Relaxed surfaces of BiCeMg2Mo6O24 (P21)

Miller indices refer to the conventional cell with roughly a = 9.4 Å, b = 9.8 Å, c = 13.3 Å, beta = 90.8°. A slab's termination, or an adsorbate's site, needn't be the most stable one. Unless it was free, the lattice is the bulk crystal's, which may come from another functional.

A (001) slab (2 Bi, 2 Ce, 4 Mg, 12 Mo and 48 O atoms, net moment 2 μB), relaxed in r2SCAN with the first 38 atoms held:
68
Lattice="9.4792 0 0 0 9.7671 0 0 0 28.9683" pbc="T T F"
O 3.507 5.7 9.594
Mo 7.086 7.194 9.751
Mo 6.544 2.535 9.884
O 0.657 4.136 10.091
O 4.238 9.222 10.501
O 5.202 3.401 10.555
O 6.129 6.095 10.683
O 7.702 8.465 10.866
O 7.525 1.806 11.207
Mg 4.454 5.166 11.391
O 1.488 8.678 11.431
Ce 9.16 0.254 11.465
Mo 1.116 3.759 11.717
Mo 3.238 8.59 11.863
O 0.981 1.984 11.98
O 2.759 4.218 11.979
O 3.7 6.95 12.17
O 0.057 4.646 12.87
O 5.295 4.664 13.19
O 3.499 9.548 13.28
O 8.738 9.53 13.6
O 5.094 2.066 14.3
O 7.813 6.868 14.49
O 6.036 9.102 14.491
Mo 5.557 3.706 14.607
Mo 7.679 8.642 14.753
O 7.307 3.795 15.039
Ce 9.115 5.137 15.004
Mg 4.341 0.282 15.079
O 1.27 6.69 15.263
O 1.093 3.581 15.604
O 2.666 1.211 15.787
O 3.593 8.285 15.915
O 4.557 4.338 15.969
O 8.138 9.02 16.379
Mo 2.25 7.419 16.586
Mo 1.709 2.31 16.719
O 5.287 0.816 16.876
O 0.829 0.27 6.576
O 4.068 5.644 6.836
O 0.466 2.858 7.525
O 1.344 5.585 7.642
Mo 1.038 1.259 7.929
Mo 2.958 6.188 8.007
O 2.867 8.07 8.023
O 2.815 1.279 8.44
Mg 9.28 4.582 8.375
Bi 4.388 9.52 8.41
O 6.025 7.964 8.524
O 5.972 1.227 8.78
O 7.535 3.619 8.955
O 8.367 6.324 8.956
O 0.043 0.629 9.314
O 8.753 5.512 17.155
O 0.428 1.44 17.515
O 1.26 8.503 17.514
O 2.823 6.11 17.689
O 2.77 3.081 17.945
O 5.981 6.161 18.029
Bi 4.407 4.637 18.06
Mg 8.994 9.466 18.095
O 5.928 3.187 18.447
Mo 5.836 1.305 18.463
Mo 7.758 6.143 18.541
O 7.45 0.701 18.829
O 8.332 7.741 18.945
O 4.725 0.762 19.634
O 7.967 5.154 19.893

A (001) slab (2 Bi, 2 Ce, 4 Mg, 12 Mo and 48 O atoms, net moment 2 μB), relaxed in r2SCAN with the first 21 atoms held:
68
Lattice="9.4792 0 0 0 9.7671 0 0 0 28.9683" pbc="T T F"
O 0.829 0.27 6.576
O 4.068 5.644 6.836
O 0.466 2.858 7.525
O 1.344 5.585 7.641
Mo 1.038 1.259 7.929
Mo 2.958 6.188 8.006
O 2.867 8.07 8.022
O 2.815 1.279 8.44
Mg 9.28 4.582 8.375
Bi 4.388 9.52 8.41
O 6.025 7.964 8.524
O 5.972 1.227 8.779
O 7.535 3.619 8.955
O 8.367 6.324 8.955
O 0.043 0.629 9.314
O 3.507 5.7 9.593
Mo 7.086 7.194 9.75
Mo 6.544 2.535 9.883
O 0.657 4.136 10.091
O 4.238 9.222 10.5
O 5.202 3.401 10.555
O 6.159 6.095 10.71
O 7.77 8.426 10.866
O 7.529 1.828 11.209
Mg 4.436 5.175 11.328
Ce 9.177 0.261 11.441
O 1.507 8.652 11.478
Mo 1.121 3.761 11.727
Mo 3.248 8.584 11.894
O 1.008 1.986 11.981
O 2.758 4.231 11.989
O 3.731 6.955 12.207
O 0.075 4.62 12.909
O 5.287 4.626 13.138
O 3.511 9.554 13.299
O 8.726 9.479 13.55
O 6.016 9.1 14.42
O 4.949 2.166 14.496
O 7.785 6.827 14.474
Mo 5.517 3.794 14.629
Mo 7.649 8.605 14.689
O 7.267 3.785 15.012
Mg 4.334 0.249 15.15
Ce 9.102 5.099 15.064
O 1.265 6.632 15.296
O 0.964 3.448 15.703
O 2.574 1.104 15.784
O 4.589 4.681 15.937
O 3.568 8.217 15.901
O 8.127 9.02 16.304
Mo 2.235 7.38 16.613
Mo 1.754 2.246 16.788
O 5.251 0.619 16.919
O 8.731 5.541 17.188
O 1.239 8.49 17.496
O 0.552 1.409 17.726
O 2.799 6.109 17.774
O 2.942 3.061 17.856
Bi 4.46 4.702 18.034
O 6.007 3.211 18.091
O 5.991 6.268 18.102
Mg 8.985 9.463 18.057
Mo 5.865 1.353 18.386
Mo 7.765 6.19 18.588
O 7.463 0.735 18.775
O 8.367 7.777 18.988
O 4.793 1.047 19.672
O 7.95 5.182 19.932

A (001) slab with H added as an adsorbate (2 Bi, 2 Ce, 1 H, 4 Mg, 12 Mo and 48 O atoms, net moment 1 μB), relaxed in r2SCAN with the first 21 atoms held:
69
Lattice="9.4792 0 0 0 9.7671 0 0 0 28.9683" pbc="T T F"
O 0.829 0.27 6.576
O 4.068 5.644 6.836
O 0.466 2.858 7.525
O 1.344 5.585 7.641
Mo 1.038 1.259 7.929
Mo 2.958 6.188 8.006
O 2.867 8.07 8.022
O 2.815 1.279 8.44
Mg 9.28 4.582 8.375
Bi 4.388 9.52 8.41
O 6.025 7.964 8.524
O 5.972 1.227 8.779
O 7.535 3.619 8.955
O 8.367 6.324 8.955
O 0.043 0.629 9.314
O 3.507 5.7 9.593
Mo 7.086 7.194 9.75
Mo 6.544 2.535 9.883
O 0.657 4.136 10.091
O 4.238 9.222 10.5
O 5.202 3.401 10.555
O 6.159 6.096 10.713
O 7.77 8.427 10.865
O 7.528 1.828 11.21
Mg 4.433 5.176 11.339
Ce 9.178 0.262 11.441
O 1.506 8.651 11.474
Mo 1.112 3.764 11.728
Mo 3.246 8.587 11.893
O 1.003 1.988 11.981
O 2.745 4.243 12.002
O 3.73 6.959 12.21
O 0.039 4.63 12.878
O 5.254 4.641 13.182
O 3.508 9.563 13.293
O 8.745 9.473 13.553
O 6.03 9.111 14.408
O 4.924 2.158 14.533
O 7.822 6.84 14.519
Mo 5.455 3.8 14.675
Mo 7.66 8.618 14.699
Mg 4.327 0.227 15.149
O 7.2 3.794 15.134
Ce 9.127 5.072 15.052
O 1.364 6.486 15.362
O 0.808 3.271 15.523
O 2.591 1.05 15.835
O 3.618 8.182 15.855
O 4.54 4.622 16.011
O 8.127 9.071 16.308
Mo 2.321 7.343 16.625
Mo 1.645 2.196 16.724
O 5.311 0.533 16.942
H 7.001 3.297 16.911
O 8.772 5.342 17.188
O 1.295 8.465 17.458
O 0.459 1.358 17.701
O 6.463 3.14 17.714
O 2.71 3.166 17.741
O 2.969 6.196 17.855
O 6.068 6.205 18.006
Mg 9.037 9.352 18.067
Bi 4.445 4.676 18.156
Mo 6.05 1.348 18.294
Mo 7.789 6.078 18.554
O 7.462 0.513 18.893
O 8.469 7.643 18.944
O 4.912 1.611 19.528
O 7.85 5.082 19.921

A (001) slab with H added as an adsorbate (2 Bi, 2 Ce, 1 H, 4 Mg, 12 Mo and 48 O atoms, net moment 1 μB), relaxed in r2SCAN with the first 21 atoms held:
69
Lattice="9.4792 0 0 0 9.7671 0 0 0 28.9683" pbc="T T F"
O 0.829 0.27 6.576
O 4.068 5.644 6.836
O 0.466 2.858 7.525
O 1.344 5.585 7.641
Mo 1.038 1.259 7.929
Mo 2.958 6.188 8.006
O 2.867 8.07 8.022
O 2.815 1.279 8.44
Mg 9.28 4.582 8.375
Bi 4.388 9.52 8.41
O 6.025 7.964 8.524
O 5.972 1.227 8.779
O 7.535 3.619 8.955
O 8.367 6.324 8.955
O 0.043 0.629 9.314
O 3.507 5.7 9.593
Mo 7.086 7.194 9.75
Mo 6.544 2.535 9.883
O 0.657 4.136 10.091
O 4.238 9.222 10.5
O 5.202 3.401 10.555
O 6.159 6.097 10.717
O 7.771 8.426 10.866
O 7.53 1.825 11.208
Ce 9.18 0.261 11.439
Mg 4.435 5.176 11.354
O 1.5 8.635 11.451
Mo 1.116 3.756 11.725
Mo 3.238 8.589 11.882
O 1.012 1.977 11.972
O 2.747 4.243 11.993
O 3.742 6.971 12.22
O 0.049 4.608 12.888
O 5.223 4.61 13.212
O 3.478 9.602 13.26
O 8.762 9.482 13.572
O 6.027 9.105 14.342
O 4.982 2.153 14.615
O 7.865 6.891 14.621
Mo 5.512 3.802 14.71
Mo 7.655 8.664 14.718
O 7.276 3.829 15.021
Mg 4.323 0.227 15.092
Ce 9.145 5.057 15.063
O 1.445 6.387 15.208
O 0.879 3.299 15.638
O 3.624 8.159 15.725
O 2.625 1.055 15.854
O 4.628 4.671 16.044
O 8.033 9.211 16.331
Mo 2.339 7.294 16.488
Mo 1.727 2.199 16.79
O 5.248 0.403 16.943
O 8.952 5.524 17.221
O 1.247 8.409 17.264
O 0.553 1.351 17.786
O 6.095 2.952 17.847
O 2.847 3.116 17.804
O 2.995 6.224 17.758
O 6.205 6.177 18.04
Mg 9.123 9.362 17.966
Bi 4.522 4.68 18.17
Mo 5.866 1.26 18.312
Mo 7.921 6.15 18.58
O 7.507 0.498 19.018
O 8.467 7.777 19.02
O 4.704 1.203 19.537
H 7.41 9.658 19.764
O 8.037 5.125 19.926

A (001) slab with H added as an adsorbate (2 Bi, 2 Ce, 1 H, 4 Mg, 12 Mo and 48 O atoms, net moment 1 μB), relaxed in r2SCAN with the first 21 atoms held:
69
Lattice="9.4792 0 0 0 9.7671 0 0 0 28.9683" pbc="T T F"
O 0.829 0.27 6.576
O 4.068 5.644 6.836
O 0.466 2.858 7.525
O 1.344 5.585 7.641
Mo 1.038 1.259 7.929
Mo 2.958 6.188 8.006
O 2.867 8.07 8.022
O 2.815 1.279 8.44
Mg 9.28 4.582 8.375
Bi 4.388 9.52 8.41
O 6.025 7.964 8.524
O 5.972 1.227 8.779
O 7.535 3.619 8.955
O 8.367 6.324 8.955
O 0.043 0.629 9.314
O 3.507 5.7 9.593
Mo 7.086 7.194 9.75
Mo 6.544 2.535 9.883
O 0.657 4.136 10.091
O 4.238 9.222 10.5
O 5.202 3.401 10.555
O 6.16 6.096 10.714
O 7.768 8.428 10.865
O 7.53 1.827 11.208
Mg 4.439 5.176 11.341
Ce 9.177 0.261 11.439
O 1.498 8.635 11.449
Mo 1.123 3.756 11.726
Mo 3.234 8.584 11.88
O 1.013 1.98 11.975
O 2.759 4.228 11.985
O 3.73 6.963 12.214
O 0.081 4.609 12.913
O 5.257 4.625 13.178
O 3.475 9.585 13.268
O 8.717 9.49 13.55
O 5.994 9.137 14.393
O 7.762 6.86 14.49
O 4.991 2.183 14.574
Mo 5.521 3.831 14.685
Mo 7.622 8.634 14.685
O 7.28 3.867 15.034
Mg 4.297 0.28 15.09
Ce 9.13 5.142 15.064
O 1.244 6.722 15.192
O 2.555 1.139 15.763
O 1.049 3.565 15.79
O 3.563 8.274 15.859
O 4.566 4.699 15.974
O 8.076 9.078 16.304
Mo 2.212 7.437 16.537
Mo 1.776 2.273 16.815
O 5.224 0.582 16.938
O 8.843 5.66 17.181
O 1.231 8.541 17.457
O 0.532 1.449 17.729
O 2.796 6.164 17.655
O 6.1 3.126 17.791
O 3.005 2.93 17.929
O 6.07 6.39 17.874
Mg 8.997 9.495 18.015
Bi 4.496 4.842 18.087
Mo 5.88 1.446 18.28
Mo 7.769 6.302 18.506
O 7.405 0.773 18.75
O 8.363 7.874 19.013
H 3.801 1.7 19.504
O 4.7 1.412 19.732
O 7.77 5.241 19.83

A (001) slab (2 Bi, 2 Ce, 4 Mg, 12 Mo and 48 O atoms, net moment 2 μB), relaxed in r2SCAN with the first 21 atoms held:
68
Lattice="9.4792 0 0 0 9.7671 0 0 0 28.9683" pbc="T T F"
O 0.829 0.27 6.576
O 4.068 5.644 6.836
O 0.466 2.858 7.525
O 1.344 5.585 7.641
Mo 1.038 1.259 7.929
Mo 2.958 6.188 8.006
O 2.867 8.07 8.022
O 2.815 1.279 8.44
Mg 9.28 4.582 8.375
Bi 4.388 9.52 8.41
O 6.025 7.964 8.524
O 5.972 1.227 8.779
O 7.535 3.619 8.955
O 8.367 6.324 8.955
O 0.043 0.629 9.314
O 3.507 5.7 9.593
Mo 7.086 7.194 9.75
Mo 6.544 2.535 9.883
O 0.657 4.136 10.091
O 4.238 9.222 10.5
O 5.202 3.401 10.555
O 6.16 6.096 10.714
O 7.768 8.428 10.864
O 7.53 1.827 11.208
Mg 4.44 5.174 11.339
Ce 9.176 0.261 11.44
O 1.499 8.634 11.451
Mo 1.126 3.755 11.726
Mo 3.235 8.582 11.879
O 1.014 1.978 11.974
O 2.765 4.221 11.978
O 3.731 6.961 12.212
O 0.1 4.604 12.931
O 5.258 4.617 13.172
O 3.482 9.586 13.264
O 8.722 9.495 13.553
O 6.004 9.147 14.406
O 4.974 2.213 14.621
O 7.8 6.888 14.564
Mo 5.53 3.856 14.694
Mo 7.636 8.663 14.714
O 7.302 3.886 15
Mg 4.289 0.281 15.081
Ce 9.155 5.132 15.09
O 1.289 6.679 15.189
O 2.514 1.102 15.74
O 1.085 3.566 15.878
O 3.573 8.266 15.861
O 4.591 4.783 15.951
O 8.087 9.168 16.317
Mo 2.228 7.422 16.541
Mo 1.841 2.25 16.846
O 5.168 0.58 16.936
O 8.866 5.694 17.197
O 1.218 8.526 17.427
O 6.148 3.172 17.626
O 2.814 6.167 17.682
O 0.619 1.456 17.821
O 3.18 2.876 17.857
O 6.092 6.44 17.851
Mg 9.021 9.533 18.036
Bi 4.538 4.865 18.073
Mo 5.864 1.527 18.204
Mo 7.779 6.348 18.505
O 7.371 0.827 18.729
O 8.366 7.921 19.023
O 4.716 1.624 19.663
O 7.746 5.281 19.824
